Relaxed structures: Amm2 BaTiO3(100) on Cmcm BaZnOS(010)

3 cells of BaTiO3(100) on 2 of BaZnOS(010), with [011] along [100]; the film is strained by +1.2% and −2.0% in the plane and +0.7% along its normal. The learned potential PET-MAD placed the film on the substrate, for up to three pairs of terminations. DFT then relaxed up to 6 Å on each side of the interface, with the rest of the substrate held and the rest of the film rigid, and the same atoms of each slab alone.

The strained slab of Amm2 BaTiO3(100) alone (15 Ba, 45 O and 15 Ti atoms), relaxed in r2SCAN+rVV10:
75
Lattice="3.932 0 0 0 12.1887 0 0 0 32" pbc="T T F"
O 2.034 1.48 7.092
O 0.039 3.573 7.056
O 2.034 5.543 7.092
O 0.039 7.636 7.057
O 2.034 9.605 7.092
O 0.039 11.699 7.057
Ti 2.115 3.763 7.189
Ti 2.115 7.825 7.189
Ti 2.114 11.888 7.189
Ba 0.107 1.657 8.981
Ba 0.107 5.72 8.982
Ba 0.107 9.783 8.981
O 2.053 3.625 9.068
O 2.052 7.688 9.068
O 2.052 11.751 9.068
O 2.06 1.534 11.059
O 0.084 3.618 11.063
Ti 2.087 3.769 11.08
O 2.06 5.597 11.059
O 0.082 7.681 11.063
Ti 2.091 7.832 11.08
O 2.06 9.66 11.059
O 0.082 11.744 11.063
Ti 2.091 11.895 11.08
Ba 0.111 1.669 13.015
Ba 0.111 5.732 13.015
Ba 0.111 9.795 13.015
O 2.053 3.632 13.087
O 2.053 7.694 13.087
O 2.053 11.757 13.087
O 2.057 1.539 15.049
Ti 2.106 3.77 14.967
O 2.057 5.602 15.049
Ti 2.106 7.833 14.967
O 2.057 9.665 15.049
Ti 2.106 11.896 14.967
O 0.07 3.619 15.064
O 0.07 7.682 15.064
O 0.07 11.745 15.064
Ba 0.111 1.669 17.016
Ba 0.111 5.732 17.016
Ba 0.111 9.795 17.016
O 2.053 3.632 17.088
O 2.053 7.694 17.088
O 2.053 11.757 17.088
O 2.057 1.539 19.049
Ti 2.106 3.77 18.968
O 2.057 5.602 19.049
Ti 2.106 7.833 18.968
O 2.057 9.665 19.049
Ti 2.106 11.896 18.968
O 0.07 3.619 19.065
O 0.07 7.682 19.065
O 0.07 11.745 19.065
Ba 0.103 1.659 21.003
O 2.049 3.622 21.031
Ba 0.103 5.722 21.003
O 2.049 7.685 21.031
Ba 0.103 9.785 21.003
O 2.049 11.748 21.031
O 2.057 1.563 23.05
O 0.087 3.62 23.038
Ti 2.066 3.732 23.034
O 2.057 5.626 23.05
O 0.087 7.683 23.038
Ti 2.066 7.795 23.034
O 2.057 9.689 23.05
O 0.087 11.746 23.038
Ti 2.066 11.858 23.034
Ba 0.099 1.659 24.911
Ba 0.099 5.722 24.911
Ba 0.099 9.785 24.911
O 2.051 3.615 24.958
O 2.051 7.678 24.958
O 2.051 11.741 24.958

The interface (27 Ba, 57 O, 12 S, 15 Ti and 12 Zn atoms), relaxed in r2SCAN+rVV10:
123
Lattice="3.932 0 0 0 12.1887 0 0 0 51.84" pbc="T T F"
S 1.965 1.525 6.52
S 1.965 7.619 6.52
Zn 3.93 1.521 7.688
Ba 1.967 4.568 7.688
Zn 3.93 7.616 7.688
Ba 1.967 10.662 7.688
O 3.928 3.073 8.982
O 3.929 6.058 8.972
O 3.928 9.168 8.982
O 3.929 12.152 8.972
Ba 1.97 1.526 10.326
Zn 0 4.57 10.27
Ba 1.97 7.62 10.326
Zn 0 10.664 10.27
S 1.966 4.571 11.466
S 1.966 10.665 11.466
S 0 1.524 12.918
S 0 7.618 12.918
Ba 0 4.571 14.03
Ba 0 10.665 14.03
Zn 1.966 1.524 14.137
Zn 1.966 7.618 14.137
O 1.966 0 15.401
O 1.966 3.047 15.401
O 1.966 6.094 15.401
O 1.966 9.142 15.401
Zn 1.966 4.571 16.665
Zn 1.966 10.665 16.665
Ba 0 1.524 16.773
Ba 0 7.618 16.773
S 0 4.571 17.885
S 0 10.665 17.885
S 1.967 1.522 19.327
S 1.966 7.615 19.329
Zn 0.001 1.518 20.529
Ba 1.967 4.564 20.451
Zn 0 7.617 20.528
Ba 1.965 10.666 20.469
O 0 0.028 21.826
O 0.001 3.018 21.823
O 0.001 6.113 21.822
O 3.931 9.106 21.831
Ba 1.968 1.53 23.129
Zn 0.001 4.565 23.093
Ba 1.965 7.606 23.113
Zn 3.931 10.665 23.107
S 1.967 4.563 24.284
S 1.965 10.669 24.3
Ba 0.018 4.411 27.236
Ba 0.015 0.244 27.345
O 1.977 2.211 27.279
O 1.978 6.437 27.316
Ba 0.018 8.504 27.384
O 1.979 10.387 27.437
Ti 1.988 2.388 29.144
O 0.01 2.281 29.215
O 1.98 4.279 29.167
O 0.011 6.34 29.241
Ti 1.987 6.46 29.182
O 1.98 0.233 29.269
O 1.981 8.343 29.292
O 0.013 10.419 29.322
Ti 1.983 10.529 29.276
Ba 0.023 0.343 31.298
O 1.973 2.298 31.292
Ba 0.024 4.369 31.265
O 1.973 6.328 31.302
Ba 0.023 8.421 31.306
O 1.971 10.404 31.322
Ti 2.021 2.41 33.22
Ti 2.021 6.473 33.22
Ti 2.021 10.536 33.22
O 1.972 0.179 33.302
O 3.917 2.259 33.317
O 1.972 4.242 33.302
O 3.917 6.322 33.317
O 1.972 8.305 33.302
O 3.917 10.385 33.317
Ba 0.026 0.309 35.269
O 1.969 2.272 35.341
Ba 0.026 4.372 35.269
O 1.969 6.334 35.341
Ba 0.026 8.435 35.269
O 1.969 10.397 35.341
Ti 2.021 2.41 37.221
Ti 2.021 6.473 37.221
Ti 2.021 10.536 37.221
O 1.972 0.179 37.303
O 3.917 2.259 37.318
O 1.972 4.242 37.303
O 3.917 6.322 37.318
O 1.972 8.305 37.303
O 3.917 10.385 37.318
Ba 0.026 0.309 39.27
O 1.969 2.272 39.342
Ba 0.026 4.372 39.27
O 1.969 6.334 39.342
Ba 0.026 8.435 39.27
O 1.969 10.397 39.342
O 1.971 0.171 41.294
O 3.925 2.241 41.309
Ti 2.01 2.408 41.25
O 1.971 4.234 41.294
O 3.925 6.304 41.309
Ti 2.01 6.471 41.25
O 1.971 8.297 41.294
O 3.925 10.367 41.309
Ti 2.01 10.534 41.25
O 1.968 2.26 43.305
O 1.968 6.323 43.305
O 1.968 10.386 43.305
Ba 0.022 0.295 43.365
Ba 0.022 4.358 43.365
Ba 0.022 8.421 43.365
Ti 2.013 2.394 45.167
Ti 2.013 6.457 45.167
Ti 2.013 10.52 45.167
O 1.954 0.112 45.275
O 3.9 2.2 45.322
O 1.954 4.175 45.275
O 3.9 6.263 45.322
O 1.954 8.238 45.275
O 3.9 10.326 45.322

The strained slab of Amm2 BaTiO3(100) alone (15 Ba, 45 O and 15 Ti atoms), relaxed in r2SCAN+rVV10:
75
Lattice="3.932 0 0 0 12.1887 0 0 0 32" pbc="T T F"
Ba 0.015 0.315 7.036
O 1.978 2.285 7.005
Ba 0.014 4.379 7.036
O 1.978 6.348 7.005
Ba 0.014 8.441 7.035
O 1.978 10.411 7.005
O 1.98 0.236 8.914
O 0.013 2.297 8.933
Ti 1.983 2.377 8.881
O 1.981 4.299 8.914
O 0.012 6.36 8.932
Ti 1.983 6.44 8.881
O 1.981 8.361 8.914
O 0.012 10.423 8.932
Ti 1.983 10.502 8.881
Ba 0.023 0.312 10.967
O 1.973 2.283 10.968
Ba 0.022 4.375 10.967
O 1.972 6.346 10.968
Ba 0.023 8.437 10.967
O 1.972 10.409 10.968
Ti 2.021 2.411 12.891
Ti 2.021 6.474 12.891
Ti 2.021 10.537 12.891
O 1.972 0.18 12.973
O 3.917 2.26 12.988
O 1.972 4.243 12.973
O 3.917 6.323 12.988
O 1.972 8.306 12.973
O 3.917 10.386 12.988
Ba 0.026 0.31 14.94
Ba 0.026 4.373 14.94
Ba 0.026 8.436 14.94
O 1.969 2.272 15.012
O 1.969 6.335 15.012
O 1.969 10.398 15.012
Ti 2.021 2.411 16.892
Ti 2.021 6.474 16.892
Ti 2.021 10.537 16.892
O 1.972 0.18 16.973
O 3.917 2.26 16.989
O 1.972 4.243 16.973
O 3.917 6.323 16.989
O 1.972 8.306 16.973
O 3.917 10.386 16.989
Ba 0.026 0.31 18.941
Ba 0.026 4.373 18.941
Ba 0.026 8.436 18.941
O 1.969 2.272 19.012
O 1.969 6.335 19.012
O 1.969 10.398 19.012
Ti 2.01 2.409 20.921
Ti 2.01 6.472 20.921
Ti 2.01 10.535 20.921
O 1.971 0.172 20.965
O 3.924 2.242 20.979
O 1.971 4.234 20.965
O 3.924 6.305 20.979
O 1.971 8.297 20.965
O 3.924 10.368 20.979
Ba 0.022 0.296 23.035
O 1.968 2.261 22.976
Ba 0.022 4.359 23.035
O 1.968 6.324 22.976
Ba 0.022 8.422 23.035
O 1.968 10.386 22.976
Ti 2.013 2.394 24.838
Ti 2.013 6.457 24.838
Ti 2.013 10.52 24.838
O 1.954 0.113 24.946
O 1.954 4.175 24.946
O 1.954 8.238 24.946
O 3.9 2.201 24.993
O 3.9 6.264 24.993
O 3.9 10.327 24.993
